Relaxed point defects in In3AlO6 (R-3)

Each is one defect in a periodic cell, named by the atoms that it adds and removes. Nearby atoms may have rearranged, and its site needn't be the most stable one. Unless it was free, the lattice is the bulk crystal's, which may come from another functional.

One O vacancy (Al8In24O47), relaxed in r2SCAN:
79
Lattice="0 0 -10.4599 -8.8503 5.1097 -3.4866 0 10.2194 3.4866" pbc="T T T"
O -7.945 6.312 -12.734
In -6.682 4.788 -11.793
O -8.105 8.776 -11.191
Al -0.017 0.04 -10.433
O -0.971 3.786 -9.7
O -7.227 4.896 -9.718
O -5.412 11.439 -9.733
O -3.833 6.26 -9.299
O -5.909 7.869 -9.28
O -3.482 8.877 -9.321
O -8.277 13.923 -9.291
In -8.039 8.192 -9.17
In -3.018 4.259 -9.121
In -7.484 11.938 -9.134
In -5.772 5.941 -8.325
In -2.25 7.346 -8.301
In -5.224 9.711 -8.304
O -5.001 3.958 -8.155
O -2.942 2.345 -8.142
O -7.352 10.009 -8.149
In -0.794 1.92 -7.94
O -7.914 6.435 -7.778
O -1.635 5.312 -7.688
O -3.765 11.254 -7.711
O -6.067 12.962 -7.711
Al -4.431 2.558 -6.973
O -5.439 6.347 -6.265
O -2.797 7.479 -6.247
O -5.076 9.188 -6.245
O -3.514 3.774 -5.803
O -8.275 8.811 -5.809
O -1.501 10.42 -5.773
O -7.926 11.414 -5.804
In -2.183 5.447 -5.651
In -7.494 6.832 -5.674
In -3.601 10.74 -5.654
In -6.57 13.067 -5.658
Al -4.432 7.671 -5.231
Al -8.775 15.188 -5.125
In -2.284 2.28 -4.789
In -5.249 4.61 -4.812
In -1.365 8.496 -4.814
In -6.668 9.887 -4.818
O -0.928 3.907 -4.672
O -7.358 4.924 -4.656
O -0.581 6.51 -4.652
O -5.35 11.567 -4.657
O -3.781 6.149 -4.221
O -6.074 7.847 -4.222
O -3.433 8.987 -4.214
O -8.167 13.758 -4.17
Al 0 5.101 -3.485
O -2.788 2.36 -2.752
O -5.083 4.066 -2.76
O -7.204 10.055 -2.778
O -0.958 8.919 -2.743
O -1.503 5.294 -2.312
O -3.843 11.38 -2.3
O -5.923 12.977 -2.302
In -3.621 5.608 -2.161
In -6.629 7.986 -2.168
In -3.055 9.392 -2.173
In -8.041 13.27 -2.103
In -1.354 3.388 -1.271
In -0.807 7.113 -1.31
In -5.803 11.036 -1.33
O -0.575 1.405 -1.191
O -5.351 6.459 -1.17
O -2.912 7.465 -1.193
O -4.991 9.058 -1.197
O -1.578 10.488 -0.804
O -3.44 3.876 -0.726
O -7.868 11.559 -0.727
Al -4.418 7.665 -0.017
O -0.665 6.632 0.743
In -2.168 10.552 1.309
Al -0.002 5.097 1.738
Al -4.424 12.772 1.744
O -0.937 9.039 2.316
